Relaxed structures from a DFT study of these cases:
- the reaction C8H11O2Si* + H* → C6H6 + C2H6O2Si* at a full inhibitor layer of trimethoxy(phenyl)silane (bound by SiPh(OMe)3 + H* → SiC8H11O2* + CH4O; 2.1 per nm²) on amorphous SiO2 with 4.1 OH per nm²
- the reaction C8H11O3Si* + H* → C8H12O3Si at a full inhibitor layer of trimethoxy(phenyl)silane (bound by SiPh(OMe)3 + H* → SiC8H11O2* + CH4O; 2.1 per nm²) on amorphous SiO2 with 4.1 OH per nm²

They can include metastable forms and reference structures, such as a clean host or a free molecule. Learned potentials proposed many of the starting structures, and made any amorphous part.

A slab (C24H42O66Si32), relaxed in r2SCAN+rVV10 with the first 34 atoms held:
164
Lattice="12.0481 0 0 -0.1842 12.0409 0 0 0 32.5" pbc="T T F"
H 6.495 8.504 6
H 1.397 2.37 6.221
H 5.891 4.253 6.189
H 11.44 11.547 6.236
O 0.269 11.591 6.618
O 0.771 2.226 6.933
O 8.161 3.645 7.092
H 10.633 4.226 7.212
Si 6.606 3.958 7.436
Si 6.571 8.685 7.449
Si 0.771 0.764 7.654
O 7.192 10.182 7.744
H 2.94 4.14 7.884
Si 9.444 3.98 8.027
O 5.941 2.668 8.148
O 7.549 7.546 8.092
O 5.076 8.57 8.086
O 2.237 0.405 8.21
O 6.488 5.182 8.481
O 9.145 0.083 8.704
O 11.695 0.874 8.784
O 9.067 5.368 8.81
O 3.884 10.753 8.875
O 9.703 2.679 8.951
Si 7.654 6.183 8.968
Si 7.948 10.878 9.001
Si 3.326 0.06 9.347
Si 10.2 1.178 9.301
Si 4.285 9.267 9.312
O 8.806 9.659 9.647
O 2.968 8.441 9.835
O 6.863 11.426 10.101
O 5.329 9.28 10.562
O 2.308 11.819 10.685
Si 3.008 4.296 9.33
O 3.018 5.892 9.459
O 4.47 1.164 9.66
Si 5.361 2.516 9.664
O 4.373 3.742 9.99
O 1.794 3.606 10.157
O 7.305 6.463 10.516
Si 2.854 7.022 10.569
O 6.528 2.635 10.791
O 10.347 1.099 10.905
Si 9.186 9.473 11.217
O 1.41 6.792 11.272
O 10.678 9.996 11.465
O 11.726 3.271 11.571
O 4.134 7.034 11.58
Si 1.292 3.316 11.672
O 9.001 7.963 11.746
Si 7.097 11.495 11.707
O 9.036 3.167 11.774
Si 10.447 2.356 11.937
Si 4.979 8.397 11.919
O 7.944 0.871 12.035
Si 7.595 2.444 11.998
Si 7.667 7.065 11.965
Si 2 0.294 12.131
O 8.163 10.359 12.103
O 1.968 1.93 12.221
O 0.309 11.833 12.328
O 6.406 7.941 12.526
O 1.687 4.581 12.648
Si 1.158 6.128 12.732
O 5.85 11.336 12.727
Si 11.422 10.604 12.761
O 3.994 9.259 12.863
O 7.98 5.9 13.021
O 11.684 6.167 13.298
O 0.288 9.379 13.287
O 2.728 11.614 13.267
O 10.747 1.807 13.423
O 7.055 2.791 13.489
H 4.338 5.707 13.631
O 1.923 7.173 13.73
O 10.343 11.225 13.813
Si 3.366 10.279 13.951
Si 1.143 8.488 14.334
Si 5.933 11.339 14.382
Si 10.255 0.668 14.456
O 9.32 4.21 14.477
Si 8.57 5.649 14.503
H 4.994 4.407 14.644
C 4.339 5.286 14.635
H 7.99 10.424 14.565
O 8.692 0.953 14.734
Si 7.366 1.895 14.839
O 6.155 0.815 14.919
H 3.329 4.977 14.904
Si 11.272 6.533 14.85
O 9.681 6.788 14.89
O 2.291 9.481 14.879
O 7.103 10.377 14.935
O 4.542 10.737 14.943
H 1.034 2.924 15.029
H 9.946 4.042 15.189
O 0.041 7.86 15.35
H 2.701 2.579 15.543
O 7.392 5.733 15.58
O 4.774 6.287 15.566
O 11.07 0.798 15.841
O 11.665 5.286 15.794
C 1.688 2.783 15.895
O 7.47 2.73 16.189
H 1.498 11.708 16.206
H 5.316 8.874 16.405
H 1.323 1.94 16.481
Si 6.084 6.016 16.484
H 6.825 3.372 16.552
O 1.731 3.958 16.709
O 10.334 10.51 16.717
H 2.695 6.699 16.958
Si 0.41 4.787 17.149
H 9.256 8.811 17.099
H 1.219 10.238 17.167
C 1.374 11.316 17.221
Si 10.847 11.968 17.236
O 5.945 4.59 17.304
C 5.849 8.703 17.332
H 8.128 0.165 17.381
H 9.449 3.331 17.485
H 3.911 4.231 17.617
H 9.752 5.079 17.633
C 6.309 7.421 17.646
C 10.04 9.406 17.57
H 10.933 8.789 17.703
C 2.087 6.981 17.814
H 2.286 11.515 17.785
O 11.411 3.825 17.934
H 5.727 10.76 17.926
O 0.288 11.951 17.889
C 10.011 4.09 18.031
C 4.841 4.328 18.18
C 0.96 6.224 18.163
C 6.078 9.769 18.194
C 8.521 0.602 18.294
H 3.327 8.668 18.277
C 9.902 0.625 18.517
H 9.682 9.741 18.549
C 2.449 8.097 18.557
H 5.052 3.397 18.705
H 4.735 5.134 18.911
C 6.997 7.231 18.853
H 6.573 1.131 19.023
H 9.716 4.046 19.08
H 7.36 6.242 19.117
C 7.639 1.139 19.224
C 0.213 6.62 19.279
C 6.759 9.566 19.388
H 11.392 6.041 19.578
C 10.376 1.173 19.715
C 7.217 8.294 19.719
C 1.685 8.483 19.654
H 11.443 1.203 19.9
C 0.567 7.743 20.017
H 6.947 10.401 20.053
H 1.962 9.363 20.224
C 8.125 1.683 20.407
H 7.75 8.135 20.65
C 9.494 1.692 20.655
H -0.028 8.039 20.873
H 7.438 2.102 21.134
H 9.875 2.114 21.579

A slab (C18H36O66Si32), relaxed in r2SCAN+rVV10 with the first 34 atoms held:
152
Lattice="12.0481 0 0 -0.1842 12.0409 0 0 0 32.5" pbc="T T F"
H 6.495 8.504 6
H 1.397 2.37 6.221
H 5.891 4.253 6.189
H 11.44 11.547 6.236
O 0.269 11.591 6.618
O 0.771 2.226 6.933
O 8.161 3.645 7.092
H 10.633 4.226 7.212
Si 6.606 3.958 7.436
Si 6.571 8.685 7.449
Si 0.771 0.764 7.654
O 7.192 10.182 7.744
H 2.94 4.14 7.884
Si 9.444 3.98 8.027
O 5.941 2.668 8.148
O 7.549 7.546 8.092
O 5.076 8.57 8.086
O 2.237 0.405 8.21
O 6.488 5.182 8.481
O 9.145 0.083 8.704
O 11.695 0.874 8.784
O 9.067 5.368 8.81
O 3.884 10.753 8.875
O 9.703 2.679 8.951
Si 7.654 6.183 8.968
Si 7.948 10.878 9.001
Si 3.326 0.06 9.347
Si 10.2 1.178 9.301
Si 4.285 9.267 9.312
O 8.806 9.659 9.647
O 2.968 8.441 9.835
O 6.863 11.426 10.101
O 5.329 9.28 10.562
O 2.308 11.819 10.685
Si 3.018 4.3 9.329
O 3.036 5.895 9.462
O 4.47 1.161 9.657
Si 5.36 2.511 9.659
O 4.38 3.74 9.993
O 1.8 3.614 10.151
O 7.313 6.456 10.52
Si 2.858 7.024 10.572
O 6.539 2.61 10.771
O 10.351 1.096 10.903
Si 9.179 9.471 11.22
O 1.405 6.801 11.258
O 11.728 3.281 11.548
O 10.659 10.019 11.481
O 4.127 7.038 11.595
O 9.041 3.167 11.739
Si 1.293 3.327 11.665
O 9.004 7.961 11.749
Si 7.092 11.495 11.708
Si 10.454 2.363 11.921
Si 4.98 8.399 11.923
Si 7.61 2.435 11.971
Si 7.671 7.058 11.971
Si 1.995 0.3 12.129
O 7.961 0.861 12.052
O 8.14 10.341 12.106
O 1.966 1.937 12.209
O 0.301 11.847 12.336
O 6.409 7.939 12.524
O 1.675 4.598 12.638
Si 1.145 6.145 12.719
O 5.844 11.354 12.729
Si 11.398 10.633 12.779
O 4.007 9.266 12.877
O 7.982 5.902 13.037
O 11.667 6.19 13.276
O 0.255 9.405 13.31
O 2.725 11.62 13.262
O 10.754 1.828 13.408
O 7.062 2.807 13.449
O 1.905 7.194 13.719
H 4.802 4.374 13.766
O 10.307 11.264 13.819
Si 3.368 10.292 13.956
Si 1.124 8.506 14.338
O 9.395 4.163 14.413
H 7.932 10.31 14.398
Si 5.936 11.349 14.386
Si 10.273 0.715 14.473
Si 8.603 5.582 14.495
H 4.984 6.006 14.451
C 4.556 5.014 14.619
H 3.474 5.097 14.702
O 8.735 1.078 14.822
Si 7.359 1.941 14.817
H 1.134 2.975 14.802
Si 11.277 6.527 14.842
O 6.196 0.823 14.925
O 9.678 6.742 14.916
O 2.284 9.492 14.874
O 7.127 10.401 14.917
O 4.54 10.764 14.947
H 10.16 4.066 14.995
H 2.826 2.659 15.264
O 0.028 7.858 15.347
C 1.816 2.818 15.644
O 7.424 5.532 15.589
O 11.704 5.262 15.746
O 11.161 0.831 15.808
O 5.032 4.448 15.835
O 7.252 2.932 16.073
H 1.486 1.945 16.205
H 2.002 11.92 16.299
Si 6.558 4.377 16.352
O 1.848 3.957 16.498
H 2.748 6.662 16.561
O 10.831 10.509 16.775
Si 0.556 4.756 17.041
Si 11.329 0.007 17.22
H 8.403 0.267 17.336
H 9.68 3.334 17.276
H 10.029 8.694 17.266
H 1.601 10.491 17.273
C 1.751 11.571 17.305
C 2.288 6.939 17.505
H 9.902 5.042 17.731
C 10.697 9.436 17.704
O 0.783 0.196 17.808
H 3.605 8.607 17.802
O 11.6 3.817 17.903
H 11.667 8.972 17.893
C 10.186 4.011 17.969
O 6.604 4.563 17.953
C 1.216 6.185 18.004
H 2.588 11.8 17.966
C 2.782 8.029 18.208
C 8.793 0.643 18.277
H 6.158 6.574 18.29
H 4.784 5.449 18.438
C 10.174 0.629 18.517
C 5.854 5.576 18.62
H 10.271 9.782 18.652
H 6.847 1.18 19.006
H 9.848 3.776 18.977
C 7.908 1.144 19.223
C 0.665 6.549 19.237
C 2.216 8.38 19.431
C 10.64 1.106 19.747
H 6.051 5.484 19.687
H 11.895 5.967 19.651
H 11.706 1.113 19.944
C 1.161 7.637 19.947
H 2.601 9.231 19.981
C 8.39 1.616 20.439
C 9.755 1.589 20.703
H 0.725 7.906 20.902
H 7.701 2.01 21.177
H 10.132 1.961 21.649

A slab (C24H42O66Si32), relaxed in r2SCAN+rVV10 with the first 34 atoms held:
164
Lattice="12.0481 0 0 -0.1842 12.0409 0 0 0 32.5" pbc="T T F"
H 6.495 8.504 6
H 1.397 2.37 6.221
H 5.891 4.253 6.189
H 11.44 11.547 6.236
O 0.269 11.591 6.618
O 0.771 2.226 6.933
O 8.161 3.645 7.092
H 10.633 4.226 7.212
Si 6.606 3.958 7.436
Si 6.571 8.685 7.449
Si 0.771 0.764 7.654
O 7.192 10.182 7.744
H 2.94 4.14 7.884
Si 9.444 3.98 8.027
O 5.941 2.668 8.148
O 7.549 7.546 8.092
O 5.076 8.57 8.086
O 2.237 0.405 8.21
O 6.488 5.182 8.481
O 9.145 0.083 8.704
O 11.695 0.874 8.784
O 9.067 5.368 8.81
O 3.884 10.753 8.875
O 9.703 2.679 8.951
Si 7.654 6.183 8.968
Si 7.948 10.878 9.001
Si 3.326 0.06 9.347
Si 10.2 1.178 9.301
Si 4.285 9.267 9.312
O 8.806 9.659 9.647
O 2.968 8.441 9.835
O 6.863 11.426 10.101
O 5.329 9.28 10.562
O 2.308 11.819 10.685
Si 3.015 4.293 9.329
O 3.024 5.889 9.459
O 4.471 1.162 9.658
Si 5.365 2.512 9.667
O 4.38 3.741 9.993
O 1.799 3.593 10.144
O 7.301 6.463 10.514
Si 2.852 7.02 10.566
O 6.531 2.616 10.798
O 10.344 1.101 10.904
Si 9.175 9.471 11.221
O 1.402 6.789 11.255
O 10.656 10.008 11.49
O 11.724 3.279 11.554
O 4.128 7.034 11.581
Si 1.291 3.314 11.659
O 8.995 7.962 11.749
Si 7.085 11.502 11.706
O 9.032 3.167 11.78
Si 10.448 2.362 11.932
Si 4.977 8.394 11.92
Si 7.595 2.439 12.014
Si 7.665 7.055 11.964
Si 1.991 0.289 12.129
O 7.953 0.863 12.059
O 8.134 10.344 12.108
O 1.956 1.926 12.217
O 0.302 11.825 12.334
O 6.404 7.932 12.528
O 1.704 4.581 12.625
Si 1.162 6.125 12.719
O 5.825 11.357 12.71
Si 11.404 10.611 12.787
O 4.002 9.259 12.869
O 7.986 5.882 13.007
O 11.695 6.119 13.302
O 0.247 9.377 13.328
O 2.719 11.607 13.261
O 10.757 1.815 13.412
O 7.053 2.79 13.501
H 4.696 5.63 13.65
O 1.919 7.186 13.703
O 10.327 11.242 13.839
Si 3.361 10.278 13.952
H 7.846 10.217 14.216
Si 1.133 8.481 14.348
Si 5.928 11.343 14.367
Si 10.274 0.701 14.474
O 9.294 4.202 14.52
Si 8.565 5.651 14.5
H 3.309 5.235 14.695
C 4.389 5.338 14.656
O 8.735 1.035 14.809
H 1.918 3.301 14.84
Si 11.274 6.49 14.849
O 7.136 10.387 14.846
O 6.185 0.804 14.931
Si 7.367 1.916 14.869
H 4.843 4.37 14.896
O 9.689 6.783 14.86
O 2.287 9.477 14.876
O 4.532 10.761 14.938
H 9.885 4.039 15.265
O 0.057 7.802 15.352
O 7.38 5.783 15.558
O 4.771 6.351 15.594
H 9.911 9.409 15.678
O 11.161 0.818 15.813
O 11.622 5.246 15.822
H 2.214 0.131 15.948
C 2.019 3.09 15.906
H 3.002 2.652 16.087
H 1.248 2.378 16.21
O 7.4 2.765 16.217
H 6.795 3.462 16.538
Si 6.107 6.135 16.489
H 4.92 8.835 16.499
O 1.93 4.301 16.662
C 10.105 9.657 16.721
O 11.32 10.404 16.823
C 1.998 11.881 17.003
Si 0.508 4.931 17.138
H 9.25 10.211 17.12
H 2.056 10.794 17.07
Si 11.354 11.996 17.159
H 2.85 6.796 17.273
H 10.222 8.733 17.287
C 5.675 8.812 17.275
H 9.221 1.823 17.377
O 5.996 4.745 17.373
H 3.04 0.285 17.51
C 6.374 7.627 17.526
O 1 0.323 17.633
H 3.965 4.509 17.799
H 5.422 10.886 17.766
C 2.074 7.178 17.93
O 11.635 3.882 17.974
C 5.957 9.97 17.991
C 0.878 6.466 18.089
C 9.36 1.349 18.338
C 4.932 4.528 18.307
C 10.386 0.419 18.526
C 7.356 7.629 18.526
H 3.204 8.923 18.46
C 2.271 8.386 18.588
H 7.914 6.72 18.737
H 5.109 3.567 18.791
C 11.939 6.999 18.927
H 0.696 2.487 19.042
C 6.94 9.958 18.973
H 4.927 5.315 19.066
H 11.005 6.461 19.067
H 7.725 2.423 19.209
C 0.034 3.338 19.218
C 7.634 8.783 19.247
C 8.51 1.696 19.383
C 1.273 8.908 19.404
H 7.178 10.865 19.517
C 0.083 8.212 19.577
H 11.206 2.993 19.766
H 0.556 4.093 19.814
C 10.35 11.879 19.793
H 1.425 9.859 19.903
H 8.403 8.777 20.011
H 11.141 11.155 19.961
H 11.351 8.614 20.214
C 8.679 1.121 20.636
C 9.693 0.188 20.841
H 8.024 1.395 21.455
H 9.642 11.778 21.818

A slab (C16H30O63Si31), relaxed in r2SCAN+rVV10 with the first 34 atoms held:
140
Lattice="12.0481 0 0 -0.1842 12.0409 0 0 0 32.5" pbc="T T F"
H 6.495 8.504 6
H 1.397 2.37 6.221
H 5.891 4.253 6.189
H 11.44 11.547 6.236
O 0.269 11.591 6.618
O 0.771 2.226 6.933
O 8.161 3.645 7.092
H 10.633 4.226 7.212
Si 6.606 3.958 7.436
Si 6.571 8.685 7.449
Si 0.771 0.764 7.654
O 7.192 10.182 7.744
H 2.94 4.14 7.884
Si 9.444 3.98 8.027
O 5.941 2.668 8.148
O 7.549 7.546 8.092
O 5.076 8.57 8.086
O 2.237 0.405 8.21
O 6.488 5.182 8.481
O 9.145 0.083 8.704
O 11.695 0.874 8.784
O 9.067 5.368 8.81
O 3.884 10.753 8.875
O 9.703 2.679 8.951
Si 7.654 6.183 8.968
Si 7.948 10.878 9.001
Si 3.326 0.06 9.347
Si 10.2 1.178 9.301
Si 4.285 9.267 9.312
O 8.806 9.659 9.647
O 2.968 8.441 9.835
O 6.863 11.426 10.101
O 5.329 9.28 10.562
O 2.308 11.819 10.685
Si 3.035 4.298 9.33
O 3.077 5.895 9.438
O 4.472 1.16 9.656
Si 5.371 2.504 9.667
O 4.395 3.737 9.999
O 1.823 3.63 10.176
O 7.283 6.37 10.536
Si 2.883 7.015 10.553
O 6.534 2.595 10.805
O 10.335 1.075 10.901
O 1.428 6.776 11.217
Si 9.181 9.455 11.211
O 11.707 3.256 11.488
O 10.659 9.98 11.519
O 4.146 7.034 11.579
O 8.995 7.916 11.605
Si 1.265 3.314 11.664
Si 7.096 11.483 11.712
O 9.037 3.169 11.764
Si 10.444 2.349 11.906
Si 7.669 7.052 11.94
Si 4.982 8.398 11.925
Si 7.613 2.417 12.005
Si 1.987 0.277 12.135
O 7.976 0.844 12.059
O 8.136 10.314 12.106
O 1.927 1.919 12.219
O 0.306 11.786 12.346
O 6.429 7.958 12.497
O 1.568 4.59 12.661
Si 1.104 6.159 12.677
O 5.847 11.36 12.734
Si 11.391 10.593 12.82
O 4.009 9.255 12.882
H 5.456 5.074 13.096
O 8.017 6.011 13.139
O 11.597 6.328 13.114
O 2.717 11.589 13.263
O 10.74 1.841 13.397
O 0.197 9.346 13.403
O 7.122 2.782 13.502
H 3.764 4.992 13.626
O 1.898 7.159 13.694
O 10.328 11.26 13.86
C 4.796 5.052 13.964
Si 3.364 10.267 13.97
O 9.559 7.822 14.31
H 7.862 10.188 14.263
Si 1.129 8.437 14.374
Si 5.941 11.342 14.395
Si 10.31 0.727 14.486
Si 10.918 6.888 14.493
H 5.031 4.164 14.556
Si 8.628 6.461 14.583
O 4.944 6.247 14.729
O 8.777 1.046 14.861
Si 7.407 1.92 14.881
O 2.277 9.45 14.881
O 7.143 10.378 14.877
O 4.535 10.769 14.945
O 6.227 0.808 14.963
O 9.989 5.645 15.077
O 0.026 7.676 15.341
H 2.085 0.899 15.609
O 7.486 6.556 15.684
O 11.261 0.873 15.765
Si 5.895 6.397 16.034
H 10 9.779 16.009
O 7.459 2.896 16.143
H 6.866 3.654 16.319
H 2.371 11.487 16.534
C 2.307 0.507 16.607
H 3.858 4.424 16.779
H 3.229 7.324 16.819
O 5.878 4.965 16.862
H 3.172 1.038 17.005
C 5.316 7.843 17
C 10.363 9.872 17.035
O 11.572 10.632 17.075
Si 11.746 0.224 17.19
C 3.945 8.031 17.227
H 9.652 2.327 17.349
H 7.275 8.677 17.333
H 10.577 8.876 17.424
O 1.212 0.709 17.492
C 4.685 4.488 17.493
C 6.212 8.788 17.515
H 9.583 10.333 17.65
H 4.893 3.493 17.885
C 3.484 9.126 17.946
H 2.42 9.267 18.098
C 5.753 9.888 18.228
C 9.691 1.823 18.307
H 4.402 5.148 18.314
C 4.39 10.055 18.444
C 10.608 0.79 18.525
H 6.459 10.62 18.604
H 4.029 10.917 18.993
H 8.1 3.012 19.11
C 8.806 2.213 19.305
C 10.61 0.154 19.774
H 11.121 11.382 19.963
C 8.826 1.576 20.539
C 9.73 0.544 20.774
H 8.138 1.879 21.32
H 9.747 0.045 21.735

A molecule (C8H12O3Si), relaxed in r2SCAN+rVV10:
24
C8H12O3Si
H -2.431 -1.463 -1.574
O -1.84 -0.728 -1.743
Si -0.463 -0.697 -0.863
C 0.646 1.743 0.114
C 0.72 2.82 0.988
C -0.193 2.935 2.029
C -1.181 1.971 2.196
C -1.252 0.897 1.32
C -0.342 0.763 0.263
H 1.362 1.655 -0.695
H 1.491 3.57 0.858
H -0.135 3.775 2.712
H -1.893 2.058 3.007
H -2.027 0.149 1.46
C 0.515 -2.452 0.909
O -0.503 -2.103 -0.02
H 0.593 -1.707 1.706
H 0.255 -3.415 1.349
H 1.487 -2.54 0.414
C 1.041 -1.487 -2.93
O 0.833 -0.594 -1.844
H 1.113 -2.522 -2.582
H 0.227 -1.414 -3.656
H 1.977 -1.214 -3.416
